Relaxed point defects in SnTe (Fm-3m)

Each is one defect in a periodic cell, named by the atoms that it adds and removes. Nearby atoms may have rearranged, and its site needn't be the most stable one. Unless it was free, the lattice is the bulk crystal's, which may come from another functional.

One Te vacancy (Sn27Te26, charge +2), relaxed in r2SCAN+rVV10:
53
Lattice="9.4932 0 -9.4932 0 9.4932 -9.4932 9.4932 9.4932 0" pbc="T T T"
Te 9.489 9.482 -15.86
Sn 9.465 6.372 -15.827
Sn 6.374 9.442 -15.815
Te 15.812 15.825 -15.813
Te 9.514 6.314 -12.698
Te 6.334 9.51 -12.658
Sn 9.492 9.477 -12.656
Te 12.672 9.48 -12.676
Te 9.49 12.654 -12.679
Te 15.825 12.658 -12.651
Te 12.672 15.827 -12.675
Sn 6.366 6.349 -12.628
Sn 12.683 6.372 -12.606
Sn 3.177 9.446 -12.616
Sn 6.415 12.659 -12.578
Sn 18.955 12.655 -12.627
Sn 9.502 15.839 -12.647
Sn 12.701 12.659 -12.539
Sn 9.422 12.66 -9.575
Sn 6.369 3.164 -9.524
Te 9.468 3.154 -9.524
Te 6.295 6.313 -9.481
Sn 9.486 6.339 -9.51
Te 12.627 6.331 -9.505
Sn 3.17 6.373 -9.528
Sn 12.657 9.449 -9.538
Te 3.135 9.483 -9.506
Sn 6.338 9.475 -9.5
Te 9.471 9.501 -9.524
Te 15.789 9.503 -9.48
Te 6.313 12.653 -9.508
Te 12.674 12.655 -9.542
Sn 6.349 15.84 -9.49
Te 9.472 15.805 -9.525
Te 6.367 3.156 -6.367
Sn 9.373 3.161 -6.365
Te 9.491 6.329 -6.366
Sn 3.18 3.161 -6.324
Te 3.153 6.357 -6.348
Sn 6.387 6.374 -6.311
Sn 12.674 6.499 -6.32
Sn 3.17 9.317 -6.333
Sn 9.456 9.443 -6.338
Te 6.317 9.482 -6.321
Te 12.65 9.456 -6.344
Sn 6.46 12.659 -6.289
Te 9.464 12.652 -6.324
Te 6.337 6.31 -3.16
Te 9.514 9.501 -3.207
Te 3.135 3.16 -3.129
Sn 6.359 9.476 -3.142
Sn 3.13 3.16 -0.122
Sn 9.479 9.476 -0.028

One Te vacancy (Sn27Te26, charge -2), relaxed in r2SCAN+rVV10:
53
Lattice="9.4932 0 -9.4932 0 9.4932 -9.4932 9.4932 9.4932 0" pbc="T T T"
Sn 15.857 15.821 -18.869
Sn 12.388 12.698 -18.615
Sn 9.953 12.707 -16.128
Te 9.412 9.518 -15.911
Te 15.685 15.847 -15.886
Sn 6.397 9.549 -15.739
Sn 15.596 12.731 -15.633
Sn 12.89 14.644 -15.621
Te 12.592 9.476 -12.758
Te 9.445 12.684 -12.778
Sn 12.87 12.721 -12.843
Te 12.597 15.828 -12.814
Te 9.421 6.355 -12.743
Te 6.264 9.503 -12.718
Te 15.821 12.67 -12.663
Sn 6.442 6.359 -12.559
Sn 3.266 9.535 -12.602
Sn 15.919 9.521 -12.579
Sn 9.615 9.575 -12.627
Sn 6.438 12.694 -12.558
Sn 9.623 15.818 -12.638
Sn 12.77 6.329 -12.527
Te 9.312 3.171 -9.652
Te 6.239 6.359 -9.566
Te 3.083 9.509 -9.579
Te 9.41 9.503 -9.575
Te 15.738 9.514 -9.562
Te 12.551 12.669 -9.584
Te 9.381 15.829 -9.601
Te 12.579 6.343 -9.517
Te 6.218 12.682 -9.534
Sn 9.45 12.682 -9.541
Sn 6.222 3.212 -9.367
Sn 3.196 6.344 -9.437
Sn 9.57 6.35 -9.428
Sn 0.069 9.507 -9.441
Sn 12.711 9.538 -9.362
Sn 6.372 9.579 -9.378
Te 6.354 3.164 -6.383
Te 9.462 6.347 -6.413
Te 3.088 6.426 -6.417
Te 6.223 9.484 -6.392
Te 12.592 9.467 -6.398
Te 9.409 12.676 -6.43
Sn 0.071 6.345 -6.306
Sn 3.241 9.438 -6.259
Sn 9.637 9.543 -6.286
Sn 12.696 12.525 -6.294
Sn 6.464 6.33 -6.233
Sn 0.142 3.211 -3.273
Te 6.277 6.327 -3.214
Te 9.428 9.512 -3.247
Te 3.112 3.156 -3.137

One Te vacancy (Sn27Te26, charge -3, atomic moments summing to 0.6 μB), relaxed in r2SCAN+rVV10:
53
Lattice="9.4932 0 -9.4932 0 9.4932 -9.4932 9.4932 9.4932 0" pbc="T T T"
Sn 9.622 9.575 -18.87
Sn 15.885 15.871 -18.861
Sn 12.76 12.764 -18.76
Te 9.384 9.542 -15.856
Sn 12.623 12.65 -15.863
Te 15.698 15.872 -15.876
Sn 9.445 6.389 -15.776
Sn 6.357 9.536 -15.752
Sn 12.753 9.723 -15.737
Sn 9.732 12.766 -15.732
Sn 15.646 12.79 -15.743
Sn 12.749 12.792 -12.846
Te 12.608 15.877 -12.795
Te 9.384 6.367 -12.674
Te 6.246 9.532 -12.74
Te 12.583 9.532 -12.745
Te 9.414 12.688 -12.692
Te 15.77 12.703 -12.711
Sn 9.58 3.243 -12.602
Sn 6.371 6.391 -12.625
Sn 3.247 9.54 -12.643
Sn 15.897 9.543 -12.591
Sn 9.587 9.554 -12.578
Sn 9.628 15.872 -12.61
Te 9.438 3.207 -9.551
Sn 3.222 6.391 -9.554
Te 6.313 6.366 -9.6
Te 12.625 6.369 -9.571
Te 3.133 9.544 -9.609
Te 15.794 9.524 -9.585
Te 6.297 12.686 -9.571
Te 12.608 12.677 -9.606
Te 9.448 9.535 -9.54
Te 9.455 15.868 -9.537
Sn 6.395 3.242 -9.422
Sn 9.632 6.394 -9.373
Sn 6.417 9.553 -9.413
Sn 12.768 9.558 -9.378
Sn 9.611 12.738 -9.388
Te 6.223 3.183 -6.394
Te 3.072 6.424 -6.43
Te 9.417 6.369 -6.365
Te 6.246 9.531 -6.404
Te 12.585 9.533 -6.409
Te 9.386 12.678 -6.385
Sn 3.172 3.192 -6.329
Sn 6.334 6.384 -6.274
Sn 9.621 9.559 -6.227
Te 3.099 3.184 -3.275
Sn 3.231 6.388 -3.167
Te 6.255 6.372 -3.236
Te 9.402 9.524 -3.194
Sn 6.375 3.255 -3.129

One Sn vacancy (Sn26Te27, charge -2), relaxed in r2SCAN+rVV10:
53
Lattice="9.4932 0 -9.4932 0 9.4932 -9.4932 9.4932 9.4932 0" pbc="T T T"
Sn 15.856 15.851 -18.978
Te 9.497 9.495 -15.809
Te 12.64 12.661 -15.841
Te 15.803 15.812 -15.792
Te 9.525 6.306 -12.66
Sn 12.65 6.344 -12.677
Te 6.357 9.496 -12.651
Sn 9.476 9.492 -12.682
Te 12.716 9.494 -12.701
Sn 12.653 12.639 -12.672
Te 9.523 12.687 -12.661
Te 12.698 15.813 -12.679
Sn 9.507 3.137 -12.614
Sn 6.344 6.338 -12.646
Sn 6.35 12.648 -12.639
Te 15.853 12.668 -12.638
Sn 9.503 15.852 -12.627
Sn 6.372 3.132 -9.481
Te 9.505 3.164 -9.485
Te 6.334 6.305 -9.47
Sn 9.482 6.26 -9.504
Te 12.677 6.302 -9.509
Te 3.181 9.493 -9.496
Sn 6.309 9.489 -9.514
Te 9.502 9.494 -9.487
Sn 12.677 9.493 -9.496
Te 15.819 9.493 -9.489
Te 6.333 12.683 -9.471
Sn 9.494 12.724 -9.493
Te 12.675 12.679 -9.509
Te 9.503 15.822 -9.49
Sn 12.603 15.848 -9.526
Sn 9.469 3.137 -6.372
Sn 12.617 6.332 -6.366
Sn 3.108 9.487 -6.378
Sn 15.842 9.49 -6.38
Sn 12.628 12.645 -6.359
Sn 9.463 15.845 -6.382
Te 6.31 3.175 -6.298
Te 3.151 6.316 -6.346
Sn 6.314 6.343 -6.337
Te 9.481 6.302 -6.312
Te 6.287 9.493 -6.278
Sn 9.49 9.493 -6.308
Te 12.654 9.494 -6.333
Sn 6.319 12.636 -6.332
Te 9.479 12.681 -6.313
Te 3.203 3.175 -3.189
Te 9.505 9.494 -3.164
Te 6.364 6.325 -3.14
Sn 6.358 9.492 -3.143
Sn 12.61 9.492 -3.145
Sn 3.118 3.135 -0.029

One interstitial Te atom (Sn27Te28, charge -2), relaxed in r2SCAN+rVV10:
55
Lattice="9.4932 0 -9.4932 0 9.4932 -9.4932 9.4932 9.4932 0" pbc="T T T"
Te 12.347 12.485 -16.159
Te 16.087 16.078 -16.089
Sn 12.638 9.504 -15.85
Te 9.535 9.483 -15.82
Te 14.231 14.095 -14.206
Te 9.555 6.301 -12.662
Te 6.292 9.461 -12.69
Sn 9.486 9.493 -12.668
Te 9.348 12.635 -12.664
Te 12.632 9.57 -12.627
Sn 6.51 6.286 -12.517
Sn 12.431 12.669 -12.429
Te 12.35 16.082 -12.405
Te 16.171 12.466 -12.33
Te 6.312 12.633 -9.622
Sn 9.489 0.008 -9.497
Te 9.493 3.124 -9.487
Te 6.314 6.307 -9.467
Sn 9.5 6.335 -9.482
Te 12.644 6.31 -9.541
Te 3.165 9.485 -9.469
Sn 6.315 9.483 -9.511
Te 9.489 9.46 -9.492
Sn 12.658 9.488 -9.493
Te 15.815 9.483 -9.524
Sn 9.491 12.63 -9.485
Te 9.48 15.787 -9.491
Sn 6.367 3.13 -9.419
Sn 3.12 6.362 -9.426
Te 12.667 12.642 -9.35
Sn 12.535 6.307 -6.457
Sn 6.526 12.679 -6.528
Sn 6.33 0.051 -6.361
Sn 9.429 3.135 -6.363
Sn 0.082 6.356 -6.37
Te 6.369 9.564 -6.356
Sn 3.206 3.134 -6.291
Te 6.321 3.229 -6.316
Te 3.226 6.34 -6.293
Sn 6.319 6.332 -6.308
Te 9.463 6.308 -6.326
Sn 9.488 9.495 -6.327
Te 12.704 9.493 -6.296
Te 9.631 12.638 -6.323
Sn 3.147 0.05 -3.16
Sn 6.293 3.118 -3.197
Te 3.189 3.225 -3.182
Sn 3.19 6.332 -3.189
Te 6.261 6.325 -3.224
Sn 6.335 9.485 -3.16
Te 9.459 9.485 -3.161
Sn 0.091 3.132 -3.129
Sn 9.399 6.361 -3.112
Sn 3.133 3.131 -0.081
Sn 6.373 6.359 -0.071

One interstitial Sn atom (Sn28Te27, charge +2), relaxed in r2SCAN+rVV10:
55
Lattice="9.4932 0 -9.4932 0 9.4932 -9.4932 9.4932 9.4932 0" pbc="T T T"
Te 16.055 16.051 -16.045
Te 12.53 12.395 -15.946
Te 9.498 9.474 -15.804
Sn 9.5 12.595 -15.843
Sn 14.25 14.64 -14.181
Te 9.539 6.331 -12.657
Sn 9.51 9.516 -12.66
Te 12.669 9.475 -12.66
Te 6.336 9.424 -12.645
Sn 12.541 12.491 -12.593
Te 9.529 12.647 -12.646
Te 15.967 12.401 -12.529
Te 12.41 16.087 -12.424
Sn 6.658 6.529 -12.332
Te 9.509 3.183 -9.485
Te 6.338 6.335 -9.45
Sn 9.497 6.323 -9.494
Te 12.676 6.334 -9.53
Te 3.186 9.48 -9.488
Sn 6.333 9.516 -9.472
Te 9.51 9.507 -9.481
Sn 12.643 9.509 -9.532
Te 15.831 9.482 -9.493
Sn 18.978 9.5 -9.505
Sn 3.147 12.597 -9.481
Te 6.348 12.648 -9.46
Sn 9.494 12.632 -9.492
Te 12.672 12.649 -9.536
Sn 15.84 12.592 -9.516
Sn 6.367 15.823 -9.522
Te 9.509 15.832 -9.489
Sn 12.622 15.822 -9.469
Sn 12.349 6.462 -6.635
Sn 6.333 0.054 -6.364
Sn 3.102 9.443 -6.396
Sn 6.397 12.503 -6.434
Sn 9.519 15.824 -6.376
Sn 3.175 3.148 -6.32
Te 6.287 3.214 -6.287
Te 3.23 6.249 -6.27
Sn 6.268 6.31 -6.28
Te 9.453 6.328 -6.315
Te 12.669 9.393 -6.325
Te 6.329 9.478 -6.317
Sn 9.453 9.511 -6.348
Te 9.453 12.644 -6.318
Sn 3.129 0.072 -3.166
Te 3.214 3.225 -3.204
Sn 6.293 3.174 -3.203
Sn 3.222 6.312 -3.219
Te 6.264 6.262 -3.22
Te 9.494 9.484 -3.158
Sn 9.45 6.333 -3.136
Sn 6.354 9.453 -3.139
Sn 9.476 12.589 -3.148

One interstitial Sn atom (Sn28Te27, charge +3, atomic moments summing to 0.6 μB), relaxed in r2SCAN+rVV10:
55
Lattice="9.4932 0 -9.4932 0 9.4932 -9.4932 9.4932 9.4932 0" pbc="T T T"
Te 16.166 15.971 -16.078
Te 9.561 9.479 -15.768
Te 12.658 12.479 -15.82
Sn 14.352 14.799 -14.126
Sn 9.45 9.525 -12.735
Sn 12.443 12.467 -12.703
Te 9.584 6.314 -12.599
Te 6.384 9.481 -12.603
Te 12.696 9.457 -12.596
Te 15.942 12.512 -12.555
Te 9.499 12.65 -12.597
Sn 6.728 6.608 -12.266
Te 12.404 15.976 -12.314
Sn 12.574 9.51 -9.564
Sn 18.911 9.501 -9.567
Sn 9.422 12.597 -9.558
Sn 15.739 12.581 -9.569
Sn 9.49 6.314 -9.495
Te 12.723 6.328 -9.487
Sn 6.248 9.528 -9.536
Te 15.88 9.485 -9.473
Te 6.395 12.65 -9.49
Te 12.715 12.658 -9.452
Te 9.546 3.178 -9.444
Sn 3.095 6.333 -9.405
Te 6.388 6.318 -9.408
Te 3.223 9.483 -9.425
Te 9.551 9.486 -9.437
Te 9.545 15.832 -9.441
Sn 12.375 6.452 -6.611
Sn 6.279 12.466 -6.544
Sn 9.411 3.095 -6.421
Sn 0.087 6.332 -6.396
Sn 3.082 9.456 -6.41
Sn 9.42 9.513 -6.41
Sn 15.779 9.487 -6.443
Sn 12.551 12.618 -6.43
Te 6.382 3.185 -6.285
Sn 6.29 6.301 -6.295
Te 9.498 6.324 -6.265
Te 12.722 9.401 -6.269
Te 6.393 9.454 -6.297
Te 9.54 12.655 -6.272
Te 3.287 6.258 -6.207
Sn 6.209 3.195 -3.283
Sn 3.201 6.302 -3.197
Te 6.3 6.293 -3.196
Sn 9.424 6.341 -3.154
Sn 6.245 9.485 -3.247
Sn 12.544 9.491 -3.205
Sn 9.429 12.579 -3.244
Te 3.214 3.189 -3.112
Te 9.519 9.486 -3.109
Sn 3.072 3.101 -0.08
Sn 6.336 6.336 -0.068

One interstitial Sn atom (Sn28Te27, charge +1, atomic moments summing to 0.5 μB), loosely relaxed in r2SCAN+rVV10:
55
Lattice="9.4932 0 -9.4932 0 9.4932 -9.4932 9.4932 9.4932 0" pbc="T T T"
Te 16.116 16.051 -16.036
Te 12.585 12.4 -15.912
Te 9.54 9.49 -15.773
Sn 14.329 14.743 -14.065
Sn 12.543 12.509 -12.765
Sn 9.46 9.504 -12.747
Te 9.6 6.329 -12.622
Te 6.387 9.5 -12.595
Te 12.714 9.498 -12.626
Te 9.555 12.647 -12.611
Te 16.021 12.415 -12.482
Te 12.393 16.098 -12.371
Sn 6.7 6.604 -12.289
Sn 12.563 9.495 -9.584
Sn 9.43 12.613 -9.554
Sn 9.475 6.29 -9.513
Te 12.716 6.324 -9.488
Te 3.223 9.49 -9.453
Sn 6.241 9.506 -9.516
Te 15.876 9.499 -9.459
Te 12.719 12.636 -9.488
Sn 15.759 12.58 -9.529
Te 9.532 15.837 -9.458
Sn 12.586 15.789 -9.456
Te 9.544 3.169 -9.445
Te 6.369 6.337 -9.39
Te 9.545 9.505 -9.447
Te 6.381 12.646 -9.429
Sn 12.412 6.43 -6.59
Sn 3.049 9.441 -6.452
Sn 9.417 3.095 -6.421
Sn 9.403 9.501 -6.422
Sn 15.766 9.541 -6.425
Sn 6.211 12.519 -6.438
Sn 12.577 12.62 -6.417
Sn 9.539 15.794 -6.405
Te 6.36 3.21 -6.253
Sn 6.292 6.287 -6.269
Te 9.516 6.321 -6.275
Te 12.717 9.412 -6.285
Te 6.371 9.502 -6.278
Te 9.514 12.64 -6.278
Te 3.287 6.238 -6.229
Sn 6.248 3.179 -3.246
Sn 3.207 6.294 -3.22
Te 6.3 6.279 -3.166
Sn 9.426 6.3 -3.171
Sn 6.273 9.449 -3.216
Sn 12.553 9.563 -3.229
Sn 9.472 12.57 -3.226
Te 3.246 3.226 -3.145
Te 9.525 9.499 -3.117
Sn 3.071 3.091 -0.075
Sn 9.403 9.473 -0.09
Sn 6.335 6.306 -0.029

Te in place of one Sn atom (Sn26Te28, charge +2), relaxed in r2SCAN+rVV10:
54
Lattice="9.4932 0 -9.4932 0 9.4932 -9.4932 9.4932 9.4932 0" pbc="T T T"
Sn 12.773 12.722 -18.918
Te 12.572 12.647 -15.909
Te 15.747 15.813 -15.947
Sn 6.314 9.499 -15.761
Te 9.346 9.487 -15.796
Sn 15.883 12.677 -15.755
Sn 9.565 6.301 -15.713
Sn 9.568 12.719 -15.713
Sn 12.744 15.796 -15.745
Te 6.186 9.476 -12.799
Te 12.578 9.479 -12.779
Te 15.721 12.628 -12.765
Te 9.387 6.33 -12.724
Sn 3.233 9.498 -12.688
Te 9.392 12.629 -12.728
Te 12.54 15.816 -12.733
Sn 9.556 3.168 -12.572
Sn 6.388 6.339 -12.615
Sn 9.615 9.499 -12.572
Sn 6.389 12.657 -12.618
Sn 12.736 12.677 -12.604
Sn 9.557 15.843 -12.563
Te 9.427 3.232 -9.553
Te 6.266 6.331 -9.598
Te 12.573 6.332 -9.578
Te 3.187 9.484 -9.645
Te 9.383 9.482 -9.589
Te 15.755 9.484 -9.561
Te 6.269 12.629 -9.594
Te 12.572 12.632 -9.576
Te 9.431 15.763 -9.547
Sn 6.42 3.168 -9.445
Sn 3.279 6.289 -9.429
Sn 9.6 6.325 -9.4
Sn 6.423 9.5 -9.389
Sn 12.797 9.504 -9.434
Sn 9.595 12.711 -9.404
Sn 6.43 15.842 -9.445
Te 0.347 9.53 -9.188
Te 6.256 3.139 -6.45
Te 3.075 6.323 -6.42
Te 9.41 6.333 -6.418
Te 6.216 9.481 -6.413
Te 12.555 9.482 -6.443
Te 9.411 12.632 -6.416
Sn 6.387 6.326 -6.264
Sn 3.254 3.216 -6.247
Sn 3.256 9.504 -6.247
Sn 9.571 9.505 -6.208
Te 6.227 6.322 -3.271
Te 3.049 3.139 -3.239
Te 9.422 9.488 -3.242
Sn 3.244 6.325 -3.117
Sn 6.429 9.497 -3.079

Te in place of one Sn atom (Sn26Te28, charge +1, atomic moments summing to 0.6 μB), relaxed in r2SCAN+rVV10:
54
Lattice="9.4932 0 -9.4932 0 9.4932 -9.4932 9.4932 9.4932 0" pbc="T T T"
Sn 12.744 12.723 -18.934
Te 12.562 12.63 -15.919
Te 15.732 15.812 -15.923
Sn 6.312 9.505 -15.761
Te 9.348 9.478 -15.802
Sn 15.887 12.678 -15.757
Sn 12.738 15.79 -15.754
Sn 9.555 12.726 -15.746
Te 6.205 9.477 -12.778
Te 12.59 9.473 -12.777
Te 15.725 12.627 -12.758
Te 12.559 15.807 -12.75
Te 9.398 6.34 -12.742
Sn 3.237 9.501 -12.69
Te 9.397 12.636 -12.739
Sn 9.555 3.209 -12.561
Sn 6.397 6.341 -12.604
Sn 6.39 12.67 -12.611
Sn 12.738 12.675 -12.605
Sn 9.567 15.826 -12.556
Sn 9.621 9.513 -12.546
Te 9.399 3.365 -9.578
Te 6.245 6.339 -9.593
Te 12.586 6.313 -9.589
Te 3.189 9.465 -9.644
Te 9.38 9.489 -9.596
Te 15.768 9.488 -9.563
Te 6.246 12.636 -9.595
Te 12.574 12.618 -9.592
Te 9.42 15.649 -9.567
Sn 6.427 3.215 -9.443
Sn 3.257 6.286 -9.437
Sn 9.59 6.335 -9.411
Sn 6.449 9.517 -9.376
Sn 12.795 9.513 -9.44
Sn 9.573 12.692 -9.418
Sn 6.44 15.829 -9.432
Te 0.388 9.519 -9.136
Te 6.241 3.142 -6.433
Te 3.069 6.308 -6.428
Te 9.403 6.32 -6.405
Te 6.216 9.476 -6.397
Te 12.546 9.467 -6.449
Te 9.399 12.622 -6.408
Sn 3.249 3.205 -6.255
Sn 6.398 6.328 -6.263
Sn 0.069 6.294 -6.247
Sn 3.256 9.497 -6.249
Sn 9.561 9.514 -6.208
Te 3.06 3.14 -3.255
Te 6.235 6.324 -3.262
Te 9.426 9.486 -3.224
Sn 3.246 6.324 -3.111
Sn 6.45 9.501 -3.055
